Relaxed structures from a DFT study of HfCl4 adsorbed on Ge(100)-(2×1), with one OH and one H on each dimer, and every OH on the same side of the row

They can include metastable forms and reference structures, such as a clean host or a free molecule. Learned potentials proposed many of the starting structures, and made any amorphous part.

A slab (Cl4Ge56H24HfO4), relaxed in r2SCAN+rVV10 with the first 32 atoms held:
89
Lattice="11.3135 0 0 0 11.3135 0 0 0 32" pbc="T T F"
H 3.679 0.85 5.012
H 9.329 0.845 5
H 4.81 1.982 5.005
H 10.466 1.981 5.005
H 0.845 3.673 5
H 6.507 3.678 5.011
H 1.98 4.81 5.005
H 7.639 4.811 5.005
H 3.673 6.502 5
H 9.335 6.507 5.012
H 4.809 7.638 5.005
H 10.467 7.639 5.005
H 0.85 9.335 5.012
H 6.502 9.33 5
H 1.982 10.467 5.005
H 7.637 10.466 5.005
Ge 2.828 0 5.94
Ge 8.485 0 5.94
Ge 0 2.828 5.94
Ge 5.657 2.828 5.94
Ge 2.828 5.657 5.94
Ge 8.485 5.657 5.94
Ge 0 8.485 5.94
Ge 5.657 8.485 5.94
Ge 1.414 1.414 7.354
Ge 7.071 1.414 7.354
Ge 4.243 4.243 7.354
Ge 9.899 4.243 7.354
Ge 1.414 7.071 7.354
Ge 7.071 7.071 7.354
Ge 4.243 9.899 7.354
Ge 9.899 9.899 7.354
Ge 11.295 0.022 8.758
Ge 8.51 2.815 8.762
Ge 2.808 2.851 8.755
Ge 0.008 5.641 8.765
Ge 5.637 5.678 8.763
Ge 2.852 8.47 8.763
Ge 8.461 8.502 8.759
Ge 5.677 11.28 8.756
Ge 4.238 1.402 10.072
Ge 7.082 4.255 10.099
Ge 9.883 7.073 10.107
Ge 1.419 9.908 10.093
Ge 9.907 1.418 10.247
Ge 1.422 4.255 10.24
Ge 4.243 7.07 10.254
Ge 7.059 9.876 10.251
Ge 5.673 2.799 11.418
Ge 0.019 8.474 11.446
Ge 2.832 0.011 11.472
Ge 8.464 5.677 11.512
Ge 0.015 2.847 11.696
Ge 2.816 5.676 11.709
Ge 5.643 8.471 11.739
Ge 8.487 11.294 11.67
Ge 4.319 4.152 12.94
Ge 1.477 1.36 13.026
Ge 7.009 1.45 12.968
Ge 9.862 4.335 13.006
Ge 1.344 7.167 13.036
Ge 9.977 9.826 12.956
Ge 4.151 9.969 13.023
Ge 7.121 7.016 13.125
Ge 3.442 2.265 14.2
Ge 8.043 3.268 14.214
Ge 6.226 4.972 14.202
Ge 0.508 10.795 14.24
Ge 5.187 0.478 14.271
Ge 10.819 6.174 14.304
Ge 9.076 7.982 14.274
Ge 2.288 9.037 14.302
Cl 3.035 5.858 15.462
H 5.536 0.162 15.729
H 8.331 2.942 15.69
H 11.165 5.801 15.75
H 2.638 8.739 15.76
O 0.063 0.074 15.87
O 3.186 2.844 15.944
O 8.827 8.724 15.893
O 5.755 4.887 16.018
H 10.778 10.778 16.32
H 2.549 2.314 16.443
H 6.456 4.423 16.5
H 8.476 8.115 16.552
Hf 3.925 4.542 17.299
Cl 5.448 2.923 18.191
Cl 1.932 3.956 18.419
Cl 4.495 6.37 18.64

A slab (Cl4Ge56H24HfO4), relaxed in r2SCAN+rVV10 with the first 32 atoms held:
89
Lattice="11.3135 0 0 0 11.3135 0 0 0 32" pbc="T T F"
H 3.679 0.85 5.012
H 9.329 0.845 5
H 4.81 1.982 5.005
H 10.466 1.981 5.005
H 0.845 3.673 5
H 6.507 3.678 5.011
H 1.98 4.81 5.005
H 7.639 4.811 5.005
H 3.673 6.502 5
H 9.335 6.507 5.012
H 4.809 7.638 5.005
H 10.467 7.639 5.005
H 0.85 9.335 5.012
H 6.502 9.33 5
H 1.982 10.467 5.005
H 7.637 10.466 5.005
Ge 2.828 0 5.94
Ge 8.485 0 5.94
Ge 0 2.828 5.94
Ge 5.657 2.828 5.94
Ge 2.828 5.657 5.94
Ge 8.485 5.657 5.94
Ge 0 8.485 5.94
Ge 5.657 8.485 5.94
Ge 1.414 1.414 7.354
Ge 7.071 1.414 7.354
Ge 4.243 4.243 7.354
Ge 9.899 4.243 7.354
Ge 1.414 7.071 7.354
Ge 7.071 7.071 7.354
Ge 4.243 9.899 7.354
Ge 9.899 9.899 7.354
Ge 11.29 0.018 8.761
Ge 2.808 2.85 8.761
Ge 8.505 2.808 8.761
Ge 0.022 5.631 8.757
Ge 5.635 5.677 8.759
Ge 2.85 8.467 8.76
Ge 8.466 8.51 8.76
Ge 5.672 11.298 8.763
Ge 4.242 1.424 10.102
Ge 7.067 4.241 10.089
Ge 9.905 7.07 10.08
Ge 1.418 9.904 10.094
Ge 4.242 7.07 10.248
Ge 7.075 9.91 10.247
Ge 9.893 1.405 10.251
Ge 1.409 4.234 10.252
Ge 8.489 5.659 11.441
Ge 2.822 0.01 11.471
Ge 5.676 2.818 11.472
Ge 0.021 8.463 11.453
Ge 8.474 0.009 11.725
Ge 11.299 2.818 11.707
Ge 2.826 5.652 11.7
Ge 5.655 8.502 11.691
Ge 1.479 1.355 13.044
Ge 4.313 4.173 12.993
Ge 9.811 4.311 12.989
Ge 7.131 7.002 12.982
Ge 1.352 7.126 13.022
Ge 9.977 9.811 12.98
Ge 4.172 9.979 12.998
Ge 7.001 1.493 13.059
Ge 6.191 5.141 14.239
Ge 9.068 7.895 14.187
Ge 0.582 10.696 14.21
Ge 5.141 0.497 14.292
Ge 3.4 2.298 14.261
Ge 7.966 3.373 14.289
Ge 10.827 6.113 14.276
Ge 2.373 8.953 14.288
H 5.44 0.127 15.747
H 8.344 3.093 15.745
H 11.146 5.707 15.714
H 2.78 8.633 15.724
O 3.069 2.948 15.905
O 5.838 5.806 15.867
O 8.683 8.497 15.891
Cl 8.426 0.189 15.973
H 11.134 0.689 16.04
O 0.061 11.07 15.956
H 5.298 5.211 16.401
H 8.103 7.921 16.409
H 2.925 2.258 16.562
Cl 0.188 8.318 17.125
Hf 9.788 9.972 17.263
Cl 8.248 9.011 18.767
Cl 10.59 0.186 18.855

A slab (Cl4Ge56H24HfO4), relaxed in r2SCAN+rVV10 with the first 32 atoms held:
89
Lattice="11.3135 0 0 0 11.3135 0 0 0 32" pbc="T T F"
H 3.679 0.85 5.012
H 9.329 0.845 5
H 4.81 1.982 5.005
H 10.466 1.981 5.005
H 0.845 3.673 5
H 6.507 3.678 5.011
H 1.98 4.81 5.005
H 7.639 4.811 5.005
H 3.673 6.502 5
H 9.335 6.507 5.012
H 4.809 7.638 5.005
H 10.467 7.639 5.005
H 0.85 9.335 5.012
H 6.502 9.33 5
H 1.982 10.467 5.005
H 7.637 10.466 5.005
Ge 2.828 0 5.94
Ge 8.485 0 5.94
Ge 0 2.828 5.94
Ge 5.657 2.828 5.94
Ge 2.828 5.657 5.94
Ge 8.485 5.657 5.94
Ge 0 8.485 5.94
Ge 5.657 8.485 5.94
Ge 1.414 1.414 7.354
Ge 7.071 1.414 7.354
Ge 4.243 4.243 7.354
Ge 9.899 4.243 7.354
Ge 1.414 7.071 7.354
Ge 7.071 7.071 7.354
Ge 4.243 9.899 7.354
Ge 9.899 9.899 7.354
Ge 11.291 0.018 8.761
Ge 2.808 2.85 8.761
Ge 8.505 2.808 8.761
Ge 0.022 5.631 8.757
Ge 5.635 5.677 8.759
Ge 2.85 8.467 8.76
Ge 8.466 8.51 8.76
Ge 5.672 11.298 8.763
Ge 4.242 1.424 10.101
Ge 7.067 4.242 10.09
Ge 9.906 7.071 10.081
Ge 1.418 9.904 10.094
Ge 4.242 7.07 10.248
Ge 7.075 9.91 10.247
Ge 9.893 1.405 10.251
Ge 1.41 4.234 10.252
Ge 8.49 5.659 11.442
Ge 2.824 0.01 11.47
Ge 5.676 2.819 11.473
Ge 0.022 8.463 11.453
Ge 8.475 0.009 11.725
Ge 11.3 2.818 11.706
Ge 2.826 5.652 11.7
Ge 5.656 8.502 11.691
Ge 1.48 1.355 13.042
Ge 4.314 4.174 12.994
Ge 9.812 4.311 12.989
Ge 7.132 7.002 12.984
Ge 1.353 7.126 13.022
Ge 9.978 9.811 12.981
Ge 4.173 9.98 12.998
Ge 7.002 1.493 13.058
Ge 6.193 5.141 14.24
Ge 9.069 7.896 14.189
Ge 0.584 10.697 14.208
Ge 5.141 0.498 14.292
Ge 3.4 2.298 14.261
Ge 7.967 3.373 14.289
Ge 10.828 6.114 14.276
Ge 2.374 8.953 14.287
H 5.441 0.127 15.747
H 8.346 3.092 15.745
H 11.147 5.709 15.715
H 2.781 8.634 15.723
O 3.065 2.947 15.905
O 5.843 5.804 15.869
O 8.688 8.497 15.893
Cl 8.43 0.186 15.966
H 11.139 0.692 16.038
O 0.065 11.072 15.955
H 5.308 5.207 16.406
H 8.113 7.918 16.414
H 2.917 2.256 16.559
Cl 0.194 8.323 17.127
Hf 9.793 9.975 17.262
Cl 10.591 0.197 18.849
Cl 8.258 9.015 18.77

A slab (Cl4Ge56H24HfO4), relaxed in r2SCAN+rVV10 with the first 32 atoms held:
89
Lattice="11.3135 0 0 0 11.3135 0 0 0 32" pbc="T T F"
H 3.679 0.85 5.012
H 9.329 0.845 5
H 4.81 1.982 5.005
H 10.466 1.981 5.005
H 0.845 3.673 5
H 6.507 3.678 5.011
H 1.98 4.81 5.005
H 7.639 4.811 5.005
H 3.673 6.502 5
H 9.335 6.507 5.012
H 4.809 7.638 5.005
H 10.467 7.639 5.005
H 0.85 9.335 5.012
H 6.502 9.33 5
H 1.982 10.467 5.005
H 7.637 10.466 5.005
Ge 2.828 0 5.94
Ge 8.485 0 5.94
Ge 0 2.828 5.94
Ge 5.657 2.828 5.94
Ge 2.828 5.657 5.94
Ge 8.485 5.657 5.94
Ge 0 8.485 5.94
Ge 5.657 8.485 5.94
Ge 1.414 1.414 7.354
Ge 7.071 1.414 7.354
Ge 4.243 4.243 7.354
Ge 9.899 4.243 7.354
Ge 1.414 7.071 7.354
Ge 7.071 7.071 7.354
Ge 4.243 9.899 7.354
Ge 9.899 9.899 7.354
Ge 11.294 0.02 8.759
Ge 8.503 2.813 8.761
Ge 2.808 2.851 8.759
Ge 0.02 5.634 8.757
Ge 5.637 5.679 8.764
Ge 2.856 8.463 8.759
Ge 8.461 8.505 8.76
Ge 5.672 11.293 8.761
Ge 4.235 1.413 10.094
Ge 7.076 4.252 10.103
Ge 9.899 7.068 10.085
Ge 1.42 9.896 10.083
Ge 9.897 1.416 10.243
Ge 1.421 4.25 10.248
Ge 7.055 9.888 10.248
Ge 4.25 7.073 10.259
Ge 0.025 8.46 11.438
Ge 5.66 2.824 11.458
Ge 8.487 5.673 11.479
Ge 2.829 11.303 11.463
Ge 0.002 2.837 11.692
Ge 2.825 5.674 11.714
Ge 5.647 8.487 11.738
Ge 8.478 11.3 11.679
Ge 9.974 9.81 12.938
Ge 1.457 1.332 12.994
Ge 6.996 1.461 12.995
Ge 4.308 4.177 13.009
Ge 9.856 4.332 13.004
Ge 1.353 7.154 13.032
Ge 4.145 9.966 13.04
Ge 7.161 7.028 13.061
Ge 3.377 2.251 14.196
Ge 8.03 3.286 14.24
Ge 6.267 5.051 14.192
Ge 0.483 10.781 14.236
Ge 5.154 0.496 14.284
Ge 10.831 6.165 14.294
Ge 9.088 7.961 14.272
Ge 2.27 9.028 14.296
H 8.327 2.974 15.716
H 11.19 5.79 15.736
H 5.488 0.211 15.751
H 2.578 8.71 15.758
H 2.752 4.999 15.914
O 3.058 5.921 15.927
Cl 5.64 8.386 15.945
O 11.268 11.309 15.858
O 5.916 5.383 16.005
O 8.885 8.539 15.953
H 7.955 8.523 16.223
Cl 2.809 2.772 16.266
H 10.702 10.642 16.268
H 6.21 4.659 16.573
Hf 4.406 6.638 17.072
Cl 3.173 8.096 18.441
Cl 5.079 5.18 18.799

A slab (Cl4Ge56H24HfO4), relaxed in r2SCAN+rVV10 with the first 32 atoms held:
89
Lattice="11.3135 0 0 0 11.3135 0 0 0 32" pbc="T T F"
H 3.679 0.85 5.012
H 9.329 0.845 5
H 4.81 1.982 5.005
H 10.466 1.981 5.005
H 0.845 3.673 5
H 6.507 3.678 5.011
H 1.98 4.81 5.005
H 7.639 4.811 5.005
H 3.673 6.502 5
H 9.335 6.507 5.012
H 4.809 7.638 5.005
H 10.467 7.639 5.005
H 0.85 9.335 5.012
H 6.502 9.33 5
H 1.982 10.467 5.005
H 7.637 10.466 5.005
Ge 2.828 0 5.94
Ge 8.485 0 5.94
Ge 0 2.828 5.94
Ge 5.657 2.828 5.94
Ge 2.828 5.657 5.94
Ge 8.485 5.657 5.94
Ge 0 8.485 5.94
Ge 5.657 8.485 5.94
Ge 1.414 1.414 7.354
Ge 7.071 1.414 7.354
Ge 4.243 4.243 7.354
Ge 9.899 4.243 7.354
Ge 1.414 7.071 7.354
Ge 7.071 7.071 7.354
Ge 4.243 9.899 7.354
Ge 9.899 9.899 7.354
Ge 11.295 0.024 8.765
Ge 2.802 2.85 8.761
Ge 8.517 2.814 8.756
Ge 0.006 5.636 8.76
Ge 5.637 5.682 8.764
Ge 2.854 8.476 8.759
Ge 8.464 8.501 8.765
Ge 5.676 11.276 8.752
Ge 4.233 1.388 10.069
Ge 7.1 4.263 10.085
Ge 9.89 7.066 10.108
Ge 1.433 9.917 10.098
Ge 1.392 4.241 10.247
Ge 9.905 1.425 10.255
Ge 4.245 7.084 10.252
Ge 7.059 9.883 10.255
Ge 5.709 2.773 11.373
Ge 0.04 8.463 11.435
Ge 2.828 0.021 11.5
Ge 8.462 5.687 11.519
Ge 11.3 2.845 11.74
Ge 2.804 5.673 11.672
Ge 5.64 8.492 11.746
Ge 8.482 11.308 11.679
Ge 4.322 4.126 12.816
Ge 9.996 9.825 12.923
Ge 7.008 1.473 12.993
Ge 1.345 7.143 13.039
Ge 1.468 1.362 13.07
Ge 9.805 4.333 13.055
Ge 7.095 7.017 13.116
Ge 4.148 9.972 13.05
Ge 3.432 2.342 14.203
Ge 6.133 5.015 14.164
Ge 9.069 7.987 14.227
Ge 5.158 0.516 14.276
Ge 7.961 3.305 14.298
Ge 10.806 6.176 14.325
Ge 2.3 8.998 14.319
Ge 0.509 10.765 14.264
H 5.538 0.189 15.731
H 8.272 2.913 15.743
O 3.319 3.263 15.769
O 5.289 5.282 15.791
H 11.162 5.855 15.779
O 5.576 8.008 15.805
H 2.646 8.631 15.765
O 0.036 0.013 15.894
H 4.552 4.644 15.93
H 5.921 8.903 15.898
Cl 8.749 8.957 16.186
H 10.711 10.724 16.298
H 2.975 2.776 16.526
Cl 7.922 5.682 17.239
Hf 5.813 6.786 17.305
Cl 3.847 5.936 18.308
Cl 6.304 8.414 18.927
